Relaxed structures: I4/mcm TiSb2(110) on Fddd TiSi2(010)

3 cells of TiSb2(110) on 4 of TiSi2(010), with [1-10] along [100]; the film is strained by +1.2% and −1.9% in the plane and +0.5% along its normal. The learned potential PET-MAD placed the film on the substrate, for up to three pairs of terminations. DFT then relaxed up to 6 Å on each side of the interface, with the rest of the substrate held and the rest of the film rigid, and the same atoms of each slab alone.

The interface (36 Sb, 48 Si and 42 Ti atoms), relaxed in r2SCAN+rVV10:
126
Lattice="9.5545 0 0 4.7772 8.5082 0 0 0 38.4" pbc="T T F"
Si 3.573 2.115 6.563
Si 8.35 2.115 6.563
Si 5.962 6.37 6.563
Si 10.739 6.37 6.563
Ti 2.394 4.252 7.097
Ti 7.171 4.252 7.097
Ti 4.782 8.506 7.097
Ti 9.56 8.506 7.097
Si 5.971 2.13 7.839
Si 10.749 2.13 7.839
Si 8.36 6.384 7.839
Si 13.137 6.384 7.839
Si 2.391 0.001 8.243
Si 7.168 0.001 8.243
Si 4.779 4.255 8.243
Si 9.556 4.255 8.243
Ti 3.581 2.128 9.171
Ti 8.358 2.128 9.171
Ti 5.969 6.383 9.171
Ti 10.746 6.383 9.171
Si 4.777 0.001 9.853
Si 9.554 0.001 9.853
Si 7.165 4.255 9.853
Si 11.942 4.255 9.853
Si 5.968 2.126 10.411
Si 10.745 2.126 10.411
Si 8.357 6.38 10.411
Si 13.134 6.38 10.411
Ti 2.389 0.001 11.144
Ti 7.166 0.001 11.144
Ti 4.778 4.255 11.144
Ti 9.555 4.255 11.144
Si 3.583 2.127 11.868
Si 8.36 2.127 11.868
Si 5.971 6.381 11.868
Si 10.749 6.381 11.868
Si 0 0 12.49
Si 4.777 0 12.49
Si 2.389 4.254 12.49
Si 7.166 4.254 12.49
Ti 5.977 2.127 13.219
Ti 13.13 6.383 13.22
Ti 1.198 2.135 13.261
Ti 8.355 6.376 13.261
Si 4.777 4.255 13.788
Si 7.165 0.001 13.885
Si 2.387 0.001 13.962
Si 9.554 4.255 13.978
Si 3.584 2.115 14.502
Si 5.969 6.397 14.507
Si 8.38 2.142 14.566
Si 10.727 6.37 14.566
Ti 9.556 0.034 15.316
Ti 7.17 4.261 15.304
Ti 11.936 4.251 15.304
Ti 9.55 8.479 15.318
Si 6.041 2.043 15.913
Si 13.065 6.47 15.915
Si 10.768 2.167 16.08
Si 8.336 6.345 16.083
Si 4.774 4.261 16.171
Si 7.166 0.003 16.476
Si 2.389 0.002 16.556
Si 9.554 4.257 16.911
Ti 3.737 2.194 17.201
Ti 5.811 6.321 17.211
Ti 8.345 2.095 17.326
Ti 10.758 6.423 17.326
Si 6.197 3.408 17.934
Si 3.341 5.105 17.938
Si 0.338 0.12 17.976
Si 9.22 8.408 17.979
Sb 7.173 0.005 19.134
Sb 2.247 2.729 19.238
Sb 7.343 5.804 19.22
Ti 4.813 1.486 20.031
Ti 4.782 4.27 20.009
Ti 9.567 4.271 19.997
Ti 4.768 7.058 20.038
Ti 9.519 1.389 20.157
Ti 9.611 7.152 20.164
Sb 7.224 2.905 20.83
Sb 11.91 5.643 20.845
Sb 2.4 0.015 20.923
Sb 3.86 2.855 22.437
Sb 5.72 5.691 22.435
Sb 5.731 0.044 22.459
Sb 10.491 2.889 22.467
Sb 8.641 5.655 22.468
Sb 13.403 8.505 22.458
Sb 2.401 0.019 23.879
Sb 7.174 2.867 23.86
Sb 11.961 5.678 23.862
Ti 4.79 1.438 24.805
Ti 9.568 1.438 24.8
Ti 4.791 4.274 24.8
Ti 9.567 4.274 24.805
Ti 4.79 7.11 24.805
Ti 9.568 7.11 24.8
Sb 7.178 0.018 25.729
Sb 2.401 2.854 25.729
Sb 7.178 5.691 25.729
Sb 0.941 0.027 27.174
Sb 3.863 0.013 27.174
Sb 8.64 2.849 27.174
Sb 5.718 2.863 27.174
Sb 3.863 5.685 27.174
Sb 10.495 5.699 27.174
Sb 7.175 0.02 28.677
Sb 2.398 2.856 28.677
Sb 7.175 5.692 28.677
Ti 4.787 1.436 29.509
Ti 9.563 1.434 29.515
Ti 4.786 4.27 29.515
Ti 9.564 4.272 29.509
Ti 4.787 7.108 29.509
Ti 9.563 7.106 29.515
Sb 2.402 0.021 30.589
Sb 7.18 2.857 30.589
Sb 11.957 5.694 30.589
Sb 5.646 0.023 31.891
Sb 8.701 0.01 31.899
Sb 3.924 2.846 31.899
Sb 10.423 2.859 31.891
Sb 5.646 5.695 31.891
Sb 8.701 5.682 31.899

The strained slab of I4/mcm TiSb2(110) alone (36 Sb and 18 Ti atoms), relaxed in r2SCAN+rVV10:
54
Lattice="9.5545 0 0 4.7772 8.5082 0 0 0 25.92" pbc="T T F"
Sb 7.182 0.022 6.445
Sb 2.404 2.855 6.444
Sb 7.181 5.704 6.444
Ti 4.792 1.444 7.555
Ti 9.57 1.445 7.596
Sb 7.182 2.862 7.649
Ti 4.793 4.279 7.595
Ti 9.57 4.279 7.554
Ti 4.793 7.114 7.556
Ti 9.571 7.114 7.597
Sb 2.404 0.025 7.689
Sb 11.959 5.694 7.662
Sb 5.741 0.062 9.886
Sb 3.848 2.827 9.886
Sb 10.517 2.9 9.886
Sb 5.739 5.733 9.886
Sb 8.624 5.661 9.886
Sb 13.401 8.5 9.886
Sb 2.405 0.026 11.415
Sb 7.182 2.863 11.422
Sb 11.959 5.697 11.42
Ti 9.572 1.446 12.248
Ti 4.794 4.282 12.248
Ti 9.572 7.118 12.248
Ti 4.793 1.446 12.252
Ti 9.57 4.282 12.252
Ti 4.793 7.118 12.252
Sb 7.182 0.026 13.176
Sb 2.404 2.862 13.176
Sb 7.182 5.698 13.176
Sb 0.944 0.034 14.622
Sb 3.866 0.02 14.622
Sb 5.721 2.87 14.622
Sb 8.644 2.856 14.622
Sb 3.866 5.692 14.622
Sb 10.498 5.706 14.622
Sb 7.178 0.028 16.125
Sb 2.401 2.864 16.125
Sb 7.178 5.7 16.125
Ti 4.79 1.443 16.957
Ti 9.567 1.441 16.963
Ti 4.789 4.277 16.963
Ti 9.567 4.279 16.957
Ti 4.79 7.115 16.957
Ti 9.567 7.114 16.963
Sb 2.406 0.029 18.037
Sb 7.183 2.865 18.037
Sb 11.96 5.701 18.037
Sb 5.649 0.03 19.338
Sb 8.705 0.018 19.347
Sb 3.927 2.854 19.347
Sb 10.426 2.866 19.338
Sb 5.649 5.702 19.338
Sb 8.705 5.69 19.347

The interface (36 Sb, 48 Si and 42 Ti atoms), relaxed in r2SCAN+rVV10:
126
Lattice="9.5545 0 0 4.7772 8.5082 0 0 0 40.32" pbc="T T F"
Si 3.573 2.115 7.327
Si 8.35 2.115 7.327
Si 5.962 6.37 7.327
Si 10.739 6.37 7.327
Ti 2.394 4.252 7.861
Ti 7.171 4.252 7.861
Ti 4.782 8.506 7.861
Ti 9.56 8.506 7.861
Si 5.971 2.13 8.603
Si 10.749 2.13 8.603
Si 8.36 6.384 8.603
Si 13.137 6.384 8.603
Si 2.391 0.001 9.007
Si 7.168 0.001 9.007
Si 4.779 4.255 9.007
Si 9.556 4.255 9.007
Ti 3.581 2.128 9.935
Ti 8.358 2.128 9.935
Ti 5.969 6.383 9.935
Ti 10.746 6.383 9.935
Si 4.777 0.001 10.618
Si 9.554 0.001 10.618
Si 7.165 4.255 10.618
Si 11.942 4.255 10.618
Si 5.968 2.126 11.175
Si 10.745 2.126 11.175
Si 8.357 6.38 11.175
Si 13.134 6.38 11.175
Ti 2.389 0.001 11.908
Ti 7.166 0.001 11.908
Ti 4.778 4.255 11.908
Ti 9.555 4.255 11.908
Si 3.583 2.127 12.632
Si 8.36 2.127 12.632
Si 5.971 6.381 12.632
Si 10.749 6.381 12.632
Si 0 0 13.254
Si 4.777 0 13.254
Si 2.389 4.254 13.254
Si 7.166 4.254 13.254
Ti 1.198 2.122 13.984
Ti 5.976 2.128 14.03
Ti 8.359 6.385 14.038
Ti 13.137 6.383 14.02
Si 9.562 4.245 14.6
Si 11.956 8.506 14.645
Si 2.383 0.005 14.745
Si 4.773 4.262 14.697
Si 3.592 2.134 15.317
Si 8.376 2.125 15.273
Si 5.971 6.391 15.309
Si 10.756 6.384 15.291
Ti 4.782 0.003 16.032
Ti 7.159 4.258 16.041
Ti 2.392 4.257 16.064
Ti 4.774 8.497 16.072
Si 1.234 2.047 16.646
Si 5.989 2.158 16.79
Si 3.57 6.351 16.868
Si 8.314 6.438 16.935
Si 9.494 4.352 17.043
Si 7.161 0.037 17.174
Si 4.775 4.246 17.272
Si 2.37 0.042 17.407
Ti 8.441 2.179 18.048
Ti 5.937 6.386 18.05
Ti 10.759 6.386 18.053
Ti 3.571 2.182 18.152
Si 5.101 0.315 18.547
Si 11.017 3.527 18.554
Si 7.713 4.651 18.794
Si 13.485 7.879 18.849
Sb 6.575 2.005 20.173
Sb 4.968 4.724 20.153
Sb 9.73 1.94 20.416
Sb 6.639 7.654 20.377
Sb 11.657 5.151 20.484
Sb 9.502 7.366 20.572
Sb 3.408 1.97 21.394
Sb 8.216 4.741 21.692
Sb 12.962 7.759 21.682
Ti 5.792 0.578 22.636
Ti 5.795 3.401 22.623
Ti 1.062 0.57 22.679
Ti 10.628 3.435 22.656
Ti 5.786 6.224 22.707
Ti 10.593 6.25 22.84
Sb 8.196 2.003 23.527
Sb 3.448 4.796 23.583
Sb 8.177 7.665 23.611
Sb 1.984 2.005 25.026
Sb 4.876 1.983 25.016
Sb 6.75 4.815 25.032
Sb 9.649 4.78 25.07
Sb 4.877 7.66 25.053
Sb 11.537 7.72 25.064
Sb 8.205 1.99 26.488
Sb 3.428 4.826 26.488
Sb 8.205 7.662 26.488
Ti 1.041 0.573 27.414
Ti 5.817 0.573 27.419
Ti 5.818 3.409 27.414
Ti 10.594 3.409 27.419
Ti 5.817 6.245 27.419
Ti 10.595 6.245 27.414
Sb 3.427 1.99 28.343
Sb 8.204 4.827 28.343
Sb 12.982 7.663 28.343
Sb 6.767 1.998 29.755
Sb 9.646 1.99 29.755
Sb 4.869 4.826 29.755
Sb 11.544 4.834 29.755
Sb 6.767 7.67 29.755
Sb 9.646 7.662 29.755
Sb 3.429 1.986 31.625
Sb 8.206 4.822 31.625
Sb 12.983 7.659 31.625
Ti 1.04 0.566 32.042
Ti 5.817 0.565 32.037
Ti 5.817 3.402 32.042
Ti 10.594 3.401 32.037
Ti 5.817 6.237 32.037
Ti 10.595 6.238 32.042
Sb 8.204 1.977 33.095
Sb 3.426 4.813 33.095
Sb 8.204 7.649 33.095

The strained slab of I4/mcm TiSb2(110) alone (36 Sb and 18 Ti atoms), relaxed in r2SCAN+rVV10:
54
Lattice="9.5545 0 0 4.7772 8.5082 0 0 0 25.92" pbc="T T F"
Sb 6.679 1.997 6.547
Sb 9.777 1.989 6.547
Sb 4.995 4.816 6.548
Sb 11.449 4.846 6.545
Sb 6.668 7.672 6.544
Sb 9.767 7.666 6.549
Sb 3.453 1.968 7.913
Sb 8.227 4.805 7.914
Sb 13.001 7.636 7.913
Ti 1.054 0.567 8.968
Ti 5.841 0.568 8.969
Ti 5.832 3.403 8.969
Ti 10.619 3.405 8.968
Ti 5.841 6.24 8.968
Ti 10.608 6.24 8.969
Sb 8.227 1.991 9.767
Sb 3.449 4.827 9.767
Sb 8.225 7.664 9.768
Sb 1.997 1.991 11.311
Sb 4.899 1.99 11.31
Sb 6.774 4.827 11.311
Sb 9.675 4.825 11.31
Sb 4.899 7.662 11.31
Sb 11.551 7.663 11.311
Sb 8.223 1.991 12.736
Sb 3.446 4.827 12.736
Sb 8.223 7.663 12.736
Ti 1.059 0.574 13.661
Ti 5.835 0.574 13.666
Ti 5.837 3.41 13.661
Ti 10.612 3.41 13.666
Ti 5.835 6.246 13.666
Ti 10.614 6.246 13.661
Sb 3.446 1.991 14.591
Sb 8.223 4.827 14.591
Sb 13 7.663 14.591
Sb 6.786 1.998 16.003
Sb 9.664 1.99 16.002
Sb 4.887 4.827 16.002
Sb 11.563 4.834 16.003
Sb 6.786 7.67 16.003
Sb 9.664 7.663 16.002
Sb 3.447 1.987 17.872
Sb 8.224 4.823 17.872
Sb 13.002 7.659 17.872
Ti 1.058 0.567 18.289
Ti 5.835 0.566 18.284
Ti 5.836 3.403 18.289
Ti 10.612 3.402 18.284
Ti 5.835 6.238 18.284
Ti 10.613 6.239 18.289
Sb 8.222 1.977 19.343
Sb 3.445 4.813 19.343
Sb 8.222 7.649 19.343
